Relaxed structures: P6/mmm LaZn5(11-21) on P41212 Ti5Si4(101)

2 cells of LaZn5(11-21) on 1 of Ti5Si4(101), with [1-213] along [010]; the film is strained by +3.2% and −3.9% in the plane and +0.3% along its normal. The learned potential PET-MAD placed the film on the substrate, for up to three pairs of terminations. DFT then relaxed up to 6 Å on each side of the interface, with the rest of the substrate held and the rest of the film rigid, and the same atoms of each slab alone.

The interface (12 La, 32 Si, 40 Ti and 60 Zn atoms), relaxed in r2SCAN+rVV10:
144
Lattice="6.6787 0 0 0 13.8591 0 0 0 38.4" pbc="T T F"
Si 1.12 1.058 6.8
Ti 0.148 3.293 7.444
Si 4.56 11.765 7.39
Ti 3.195 2.244 7.561
Si 1.228 8.623 7.811
Ti 5.639 0.167 7.922
Ti 2.4 13.044 8.087
Ti 0.874 6.043 8.209
Ti 5.518 8.002 8.419
Ti 0.031 10.812 8.489
Ti 3.32 9.952 8.636
Si 3.018 7.373 8.834
Ti 4.515 5.131 8.889
Si 2.105 3.982 8.962
Si 5.223 2.482 9.139
Ti 1.149 1.584 9.418
Si 3.61 0.764 9.589
Si 0.366 13.016 9.758
Ti 4.5 12.253 9.978
Si 2.013 11.335 10.177
Si 6.374 6.437 10.304
Si 5.272 9.823 10.279
Ti 0.054 3.893 10.509
Ti 1.02 8.681 10.562
Ti 2.206 5.833 10.814
Ti 5.685 0.795 11.075
Ti 3.308 2.953 11.113
Ti 4.293 7.644 11.066
Si 4.734 5.101 11.488
Ti 2.297 13.638 11.65
Ti 6.66 11.434 11.715
Si 0.937 1.951 12.042
Ti 3.362 10.48 12.206
Si 5.728 9.156 12.546
Si 4.669 12.774 12.47
Si 2.388 7.855 12.587
Si 1.33 4.238 12.663
Ti 0.028 6.534 12.943
Si 4.293 1.224 13.116
Ti 5.647 3.408 13.522
Ti 3.328 5.578 13.452
Si 1.398 11.927 13.63
Ti 6.658 0.23 14.033
Ti 0.973 9.379 14.027
Ti 2.34 2.376 14.078
Ti 5.539 11.168 14.304
Ti 4.387 8.33 14.617
Ti 3.383 13.122 14.585
Si 3.03 10.583 14.848
Si 1.962 7.221 14.856
Si 5.373 5.707 14.994
Ti 1.177 4.785 15.225
Si 3.703 3.993 15.41
Si 0.269 2.413 15.561
Ti 4.48 1.579 15.769
Si 1.925 0.648 15.977
Si 5.383 13.048 16.076
Si 6.342 9.588 16.211
Ti 1.072 11.854 16.21
Ti 3.383 6.209 16.647
Ti 0.105 7.114 16.555
Ti 2.173 9.05 16.763
Ti 4.25 10.932 16.996
Ti 5.661 4.019 17.061
Ti 2.264 2.905 17.306
Si 4.595 8.355 17.373
Ti 6.643 0.87 17.514
Ti 3.473 13.633 17.835
Si 1.21 5.149 17.858
Si 6.164 12.279 18.211
Si 4.54 2.039 18.341
Si 2.076 11.471 18.508
Zn 1.953 7.267 18.87
Zn 5.744 6.445 18.968
Zn 3.606 5.101 19.098
Zn 3.202 9.434 19.341
La 6.573 9.573 19.397
Zn 1.634 0.908 19.555
Zn 4.273 11.776 19.737
Zn 5.941 0.05 19.863
Zn 2.971 2.934 20.009
La 6.48 3.383 20.087
Zn 3.91 7.413 20.789
Zn 3.828 0.607 20.937
La 1.782 12.282 21.649
Zn 4.179 9.931 21.699
Zn 6.28 7.587 21.767
La 1.842 5.353 21.945
Zn 1.898 8.684 21.859
Zn 4.997 5.439 21.996
Zn 5.093 12.374 22.004
Zn 6.293 0.816 22.11
Zn 1.901 1.805 22.066
Zn 4.133 3.024 22.162
Zn 6.38 9.957 22.96
Zn 6.393 3.087 23.272
Zn 1.975 10.13 24.059
Zn 4.215 11.2 24.136
Zn 2.06 3.11 24.217
Zn 6.421 5.502 24.228
Zn 0.891 7.766 24.168
La 4.206 7.816 24.215
Zn 6.472 12.361 24.158
Zn 0.914 0.802 24.258
La 4.211 0.785 24.32
Zn 4.202 4.352 24.269
Zn 2.074 5.498 25.346
Zn 2.074 12.427 25.346
Zn 2.129 0.962 26.498
Zn 3.253 3.256 26.482
La 6.59 3.255 26.482
Zn 4.378 5.55 26.473
Zn 6.591 6.722 26.483
Zn 2.129 7.891 26.498
Zn 3.253 10.185 26.482
La 6.59 10.184 26.482
Zn 4.378 12.479 26.473
Zn 6.591 13.651 26.483
Zn 4.436 1.003 27.628
Zn 4.436 7.932 27.628
La 2.237 5.645 28.643
La 2.237 12.574 28.643
Zn 0.067 1.066 28.738
Zn 2.31 2.202 28.743
Zn 5.578 5.726 28.744
Zn 0.067 7.996 28.738
Zn 2.31 9.132 28.743
Zn 5.578 12.655 28.744
Zn 4.509 3.38 28.779
Zn 4.509 10.309 28.779
Zn 0.127 3.44 29.932
Zn 0.127 10.369 29.932
Zn 1.405 1.138 30.992
La 4.671 1.194 31.045
Zn 4.626 4.691 31.016
Zn 1.405 8.068 30.992
La 4.671 8.123 31.045
Zn 4.626 11.62 31.016
Zn 2.41 3.43 31.069
Zn 0.132 5.798 31.082
Zn 2.41 10.359 31.069
Zn 0.132 12.728 31.082
Zn 2.566 5.918 31.708
Zn 2.566 12.848 31.708

The strained slab of P6/mmm LaZn5(11-21) alone (12 La and 60 Zn atoms), relaxed in r2SCAN+rVV10:
72
Lattice="6.6787 0 0 0 13.8591 0 0 0 25.6" pbc="T T F"
Zn 1.77 0.585 6.739
Zn 3.868 5.301 6.704
Zn 1.775 7.509 6.74
Zn 3.87 12.226 6.706
La 6.202 2.987 6.849
Zn 2.851 2.949 6.887
Zn 6.181 6.392 6.868
Zn 2.853 9.875 6.886
La 6.206 9.913 6.851
Zn 6.18 13.322 6.867
Zn 4.037 0.71 7.856
Zn 4.04 7.64 7.859
Zn 6.306 0.774 9.084
Zn 1.842 1.917 9.094
Zn 4.095 3.058 9.142
Zn 5.232 5.336 9.086
La 1.873 5.404 9.123
Zn 6.309 7.7 9.087
Zn 1.843 8.847 9.094
Zn 4.094 9.99 9.142
La 1.87 12.335 9.123
Zn 5.231 12.267 9.086
Zn 6.413 3.139 10.23
Zn 6.412 10.068 10.229
Zn 2.054 3.157 11.348
Zn 2.054 10.088 11.348
Zn 0.9 0.872 11.364
La 4.229 0.856 11.384
Zn 4.242 4.345 11.368
Zn 6.438 5.522 11.395
Zn 0.901 7.801 11.364
La 4.229 7.786 11.384
Zn 4.242 11.275 11.368
Zn 6.438 12.451 11.396
Zn 2.103 5.556 12.495
Zn 2.103 12.485 12.495
Zn 2.157 1.019 13.646
Zn 3.281 3.313 13.631
La 6.618 3.313 13.631
Zn 4.406 5.607 13.622
Zn 6.619 6.779 13.632
Zn 2.157 7.949 13.646
Zn 3.281 10.243 13.631
La 6.618 10.242 13.631
Zn 4.406 12.537 13.622
Zn 6.619 13.709 13.632
Zn 4.464 1.06 14.777
Zn 4.464 7.99 14.777
La 2.265 5.702 15.792
La 2.265 12.632 15.792
Zn 0.095 1.124 15.887
Zn 2.338 2.26 15.892
Zn 4.537 3.438 15.928
Zn 5.606 5.783 15.893
Zn 0.095 8.053 15.887
Zn 2.338 9.189 15.892
Zn 4.537 10.367 15.928
Zn 5.606 12.713 15.893
Zn 0.155 3.497 17.081
Zn 0.155 10.427 17.081
Zn 1.433 1.196 18.141
Zn 1.433 8.125 18.141
La 4.699 1.251 18.194
Zn 2.438 3.487 18.218
Zn 4.654 4.748 18.165
Zn 0.16 5.856 18.231
La 4.699 8.181 18.194
Zn 2.438 10.417 18.218
Zn 4.654 11.678 18.165
Zn 0.16 12.786 18.231
Zn 2.594 5.976 18.857
Zn 2.594 12.906 18.857

The interface (12 La, 32 Si, 40 Ti and 60 Zn atoms), relaxed in r2SCAN+rVV10:
144
Lattice="6.6787 0 0 0 13.8591 0 0 0 38.4" pbc="T T F"
Si 1.138 4.2 7.01
Si 2.542 7.801 7.048
Ti 0.321 6.521 7.518
Si 4.566 1.106 7.565
Ti 3.208 5.46 7.692
Si 1.218 11.858 8.004
Ti 5.665 3.349 8.096
Ti 2.406 2.374 8.284
Ti 0.951 9.276 8.372
Ti 5.502 11.253 8.593
Ti 0.031 0.172 8.68
Ti 3.312 13.178 8.818
Ti 4.401 8.359 8.995
Si 3.001 10.642 9.076
Si 5.266 5.71 9.225
Si 2.084 7.143 9.275
Ti 1.156 4.778 9.603
Si 3.629 3.985 9.752
Si 0.371 2.37 9.952
Ti 4.504 1.612 10.158
Si 2.013 0.69 10.371
Si 6.355 9.643 10.445
Si 5.264 13.045 10.464
Ti 0.021 7.099 10.699
Ti 1.006 11.896 10.753
Ti 2.192 9.061 11.005
Ti 5.682 4.028 11.241
Ti 3.335 6.151 11.312
Ti 4.3 10.866 11.257
Si 4.716 8.325 11.643
Ti 2.303 2.999 11.824
Ti 6.656 0.789 11.902
Si 0.938 5.167 12.221
Ti 3.363 13.701 12.393
Si 4.669 2.134 12.647
Si 5.728 12.375 12.723
Si 1.33 7.456 12.84
Si 2.388 11.074 12.764
Ti 0.011 9.755 13.088
Si 4.304 4.441 13.293
Ti 3.313 8.81 13.632
Ti 5.667 6.622 13.718
Si 1.413 1.284 13.8
Ti 0.012 3.445 14.205
Ti 0.955 12.61 14.221
Ti 2.343 5.579 14.261
Ti 5.539 0.525 14.479
Ti 3.403 2.482 14.768
Ti 4.347 11.553 14.772
Si 1.896 10.443 15.04
Si 3.026 13.804 15.029
Si 5.382 8.956 15.159
Ti 1.171 7.995 15.411
Si 3.721 7.214 15.571
Si 0.3 5.591 15.784
Ti 4.515 4.803 15.934
Si 5.428 2.422 16.225
Si 1.96 3.838 16.19
Ti 1.097 1.201 16.366
Si 6.318 12.83 16.433
Ti 3.359 9.429 16.778
Ti 0.065 10.316 16.864
Ti 2.113 12.278 16.946
Ti 4.153 0.341 17.216
Ti 5.726 7.302 17.198
Ti 2.304 6.083 17.465
Si 4.507 11.672 17.495
Ti 0.049 4.006 17.828
Ti 3.684 3.095 18.042
Si 1.261 8.343 18.091
Si 6.079 1.553 18.294
Si 4.661 5.389 18.453
Zn 1.992 1.175 18.872
Zn 4.94 9.829 18.942
Zn 3.559 7.905 19.008
Zn 2.293 10.526 19.07
La 6.619 12.742 19.686
Zn 3.199 12.812 19.691
Zn 1.942 3.897 19.917
Zn 4.365 1.195 20.019
Zn 0.267 9.517 20.192
Zn 6.668 2.528 20.306
Zn 3.237 5.951 20.322
La 0.09 6.377 20.295
Zn 4.418 3.755 21.018
Zn 4.438 10.68 21.257
Zn 2.333 11.937 22.134
Zn 4.551 13.124 22.136
La 2.321 1.57 22.269
Zn 5.61 1.554 22.34
Zn 0.07 3.911 22.319
La 2.383 8.508 22.27
Zn 5.637 8.559 22.313
Zn 0.121 10.85 22.313
Zn 2.342 4.924 22.387
Zn 4.552 6.194 22.392
Zn 0.173 13.166 23.382
Zn 0.167 6.234 23.54
Zn 4.7 0.525 24.562
Zn 0.238 1.694 24.577
Zn 1.362 3.988 24.562
La 4.699 3.987 24.562
Zn 2.486 6.282 24.553
Zn 4.7 7.454 24.562
Zn 0.238 8.624 24.577
Zn 1.362 10.918 24.562
La 4.699 10.917 24.562
Zn 2.486 13.212 24.553
Zn 2.538 1.744 25.704
Zn 2.538 8.673 25.704
Zn 4.856 1.781 26.8
Zn 0.391 2.952 26.809
Zn 2.589 4.132 26.836
La 0.408 6.447 26.8
Zn 3.733 6.426 26.816
Zn 4.856 8.711 26.8
Zn 0.391 9.882 26.809
Zn 2.589 11.061 26.836
La 0.408 13.377 26.8
Zn 3.733 13.355 26.816
Zn 4.899 4.159 27.942
Zn 4.899 11.088 27.942
Zn 0.527 4.264 29.019
Zn 0.527 11.193 29.019
La 2.741 1.902 29.074
Zn 6.082 1.969 29.081
Zn 2.798 5.387 29.076
Zn 5.023 6.523 29.081
La 2.741 8.831 29.074
Zn 6.082 8.898 29.081
Zn 2.798 12.317 29.076
Zn 5.023 13.452 29.081
Zn 0.6 6.588 30.33
Zn 0.6 13.518 30.33
Zn 5.115 0.955 31.292
Zn 1.812 4.347 31.271
La 5.095 4.29 31.316
Zn 5.115 7.884 31.292
La 5.095 11.22 31.316
Zn 1.812 11.276 31.271
Zn 2.898 6.705 31.411
Zn 2.898 13.634 31.411
Zn 0.759 2.027 31.457
Zn 0.759 8.957 31.457

The strained slab of P6/mmm LaZn5(11-21) alone (12 La and 60 Zn atoms), relaxed in r2SCAN+rVV10:
72
Lattice="6.6787 0 0 0 13.8591 0 0 0 25.6" pbc="T T F"
Zn 2.019 1.365 6.746
Zn 2.019 8.294 6.746
Zn 4.442 1.538 7.322
Zn 2.216 3.84 7.33
Zn 4.442 8.467 7.322
Zn 2.216 10.77 7.33
Zn 6.647 2.594 7.398
La 6.554 6.06 7.38
Zn 3.171 6.157 7.435
Zn 6.647 9.523 7.398
La 6.554 12.99 7.38
Zn 3.171 13.087 7.435
Zn 4.477 3.863 8.483
Zn 4.477 10.792 8.483
Zn 0.113 3.897 9.637
Zn 0.113 10.826 9.637
Zn 5.725 1.562 9.691
Zn 2.301 5.088 9.694
Zn 4.523 6.247 9.688
Zn 5.725 8.491 9.691
Zn 2.301 12.017 9.694
Zn 4.523 13.176 9.688
La 2.361 1.638 9.777
La 2.361 8.568 9.777
Zn 0.163 6.273 10.795
Zn 0.163 13.203 10.795
Zn 4.703 0.571 11.964
Zn 0.24 1.74 11.979
Zn 1.365 4.034 11.964
La 4.701 4.033 11.964
Zn 2.489 6.328 11.954
Zn 4.703 7.5 11.964
Zn 0.24 8.67 11.979
Zn 1.365 10.964 11.964
La 4.701 10.963 11.964
Zn 2.489 13.258 11.954
Zn 2.541 1.79 13.106
Zn 2.541 8.72 13.106
Zn 4.859 1.827 14.202
Zn 0.393 2.998 14.211
Zn 2.592 4.178 14.237
La 0.411 6.494 14.202
Zn 3.736 6.472 14.217
Zn 4.859 8.757 14.202
Zn 0.393 9.928 14.211
Zn 2.592 11.107 14.237
La 0.411 13.423 14.202
Zn 3.736 13.401 14.217
Zn 4.902 4.205 15.343
Zn 4.902 11.134 15.343
Zn 0.53 4.31 16.42
Zn 0.53 11.239 16.42
La 2.744 1.948 16.476
Zn 6.085 2.015 16.482
Zn 2.801 5.433 16.478
Zn 5.026 6.569 16.483
La 2.744 8.877 16.476
Zn 6.085 8.945 16.482
Zn 2.801 12.363 16.478
Zn 5.026 13.498 16.483
Zn 0.602 6.634 17.731
Zn 0.602 13.564 17.731
Zn 5.118 1.001 18.694
La 5.098 4.336 18.717
Zn 1.815 4.393 18.673
Zn 5.118 7.931 18.694
Zn 1.815 11.322 18.673
La 5.098 11.266 18.717
Zn 2.9 6.751 18.813
Zn 2.9 13.68 18.813
Zn 0.761 2.073 18.859
Zn 0.761 9.003 18.859

The interface (12 La, 32 Si, 40 Ti and 60 Zn atoms), relaxed in r2SCAN+rVV10:
144
Lattice="6.6787 0 0 0 13.8591 0 0 0 38.4" pbc="T T F"
Si 1.114 4.258 6.937
Si 5.596 8.911 6.936
Si 2.618 7.827 6.986
Ti 0.228 6.625 7.39
Si 4.546 1.144 7.48
Ti 3.203 5.47 7.611
Ti 5.66 3.372 8.017
Si 1.224 11.908 7.967
Ti 2.386 2.408 8.197
Ti 0.99 9.323 8.229
Ti 5.5 11.181 8.416
Ti 0.006 0.195 8.586
Ti 3.32 13.191 8.724
Ti 4.349 8.358 8.987
Si 2.989 10.679 9.057
Si 5.264 5.718 9.164
Si 2.041 7.149 9.178
Ti 1.142 4.79 9.525
Si 3.617 3.998 9.677
Si 0.362 2.38 9.871
Ti 4.498 1.616 10.077
Si 2.007 0.698 10.279
Si 6.375 9.644 10.373
Si 5.266 13.024 10.361
Ti 0.011 7.093 10.656
Ti 1.014 11.9 10.69
Ti 2.188 9.058 10.941
Ti 5.675 4.03 11.164
Ti 3.319 6.163 11.234
Ti 4.312 10.855 11.197
Si 4.728 8.324 11.598
Ti 2.302 2.998 11.747
Ti 6.654 0.788 11.819
Si 0.937 5.164 12.148
Ti 3.357 13.703 12.309
Si 4.669 2.134 12.574
Si 5.728 12.375 12.649
Si 2.391 11.117 12.71
Si 1.354 7.49 12.775
Ti 0.014 9.765 13.022
Si 4.286 4.441 13.209
Ti 5.655 6.633 13.604
Ti 3.345 8.845 13.569
Si 1.388 1.297 13.761
Ti 6.637 3.443 14.109
Ti 0.966 12.614 14.144
Ti 2.341 5.604 14.155
Ti 5.555 0.537 14.432
Ti 3.408 2.473 14.718
Ti 4.393 11.557 14.768
Si 3.033 13.816 14.942
Si 1.915 10.447 14.976
Si 5.422 8.96 15.121
Ti 1.185 8.004 15.332
Si 3.74 7.22 15.462
Si 0.25 5.608 15.642
Ti 4.475 4.795 15.834
Si 1.863 3.869 16.003
Si 5.41 2.425 16.245
Ti 1.106 1.277 16.399
Si 6.429 12.861 16.395
Ti 3.396 9.428 16.713
Ti 2.233 12.255 16.802
Ti 0.126 10.306 16.866
Ti 4.3 0.329 17.026
Ti 5.682 7.202 17.145
Ti 2.265 6.095 17.23
Si 4.632 11.631 17.564
Ti 6.635 4.071 17.694
Ti 3.305 2.948 17.816
Si 1.365 8.335 17.975
Si 4.5 5.193 18.451
Zn 4.945 9.413 18.871
Zn 2.628 10.74 19.028
Zn 5.355 1.826 19.103
Zn 3.541 7.372 19.215
La 0.479 13.152 19.403
Zn 3.771 13.252 19.427
Zn 1.014 2.629 19.495
Zn 2.392 4.724 19.611
Zn 0.441 9.908 19.763
La 0.107 6.628 20.065
Zn 3.061 1.741 20.46
Zn 2.586 8.912 20.945
La 5.033 3.883 21.5
Zn 4.976 0.555 21.667
Zn 0.598 1.573 21.696
Zn 2.82 6.298 21.697
Zn 1.558 11.109 21.738
La 4.793 11.06 21.748
Zn 1.658 3.987 21.848
Zn 2.668 13.39 21.763
Zn 4.674 7.919 21.883
Zn 0.317 8.888 22.058
Zn 0.379 13.222 22.917
Zn 0.545 6.375 23.104
Zn 4.803 6.166 23.798
Zn 5.922 1.648 24.008
Zn 0.318 3.953 24.039
Zn 0.304 10.862 24.041
Zn 2.542 12.038 24.031
Zn 4.741 13.223 24.009
La 2.584 1.668 24.067
Zn 2.594 5.076 24.051
La 2.524 8.546 24.155
Zn 5.83 8.528 24.16
Zn 4.686 3.917 25.187
Zn 4.686 10.846 25.187
Zn 4.631 1.523 26.339
Zn 0.169 2.693 26.324
Zn 2.383 3.865 26.314
La 0.171 6.16 26.323
Zn 3.507 6.159 26.323
Zn 4.631 8.453 26.339
Zn 0.169 9.623 26.324
Zn 2.383 10.794 26.314
La 0.171 13.089 26.323
Zn 3.507 13.088 26.323
Zn 2.325 1.482 27.469
Zn 2.325 8.412 27.469
La 4.523 3.77 28.484
La 4.523 10.7 28.484
Zn 4.45 0.283 28.584
Zn 0.015 1.419 28.579
Zn 1.182 3.689 28.585
Zn 2.251 6.035 28.62
Zn 4.45 7.213 28.584
Zn 0.015 8.348 28.579
Zn 1.182 10.618 28.585
Zn 2.251 12.964 28.62
Zn 6.633 5.975 29.773
Zn 6.633 12.904 29.773
Zn 5.356 1.347 30.834
Zn 5.356 8.277 30.834
La 2.09 1.291 30.887
Zn 6.628 3.616 30.923
Zn 2.134 4.724 30.857
Zn 4.35 5.985 30.91
La 2.09 8.221 30.887
Zn 6.628 10.546 30.923
Zn 2.134 11.653 30.857
Zn 4.35 12.914 30.91
Zn 4.194 3.496 31.549
Zn 4.194 10.426 31.549
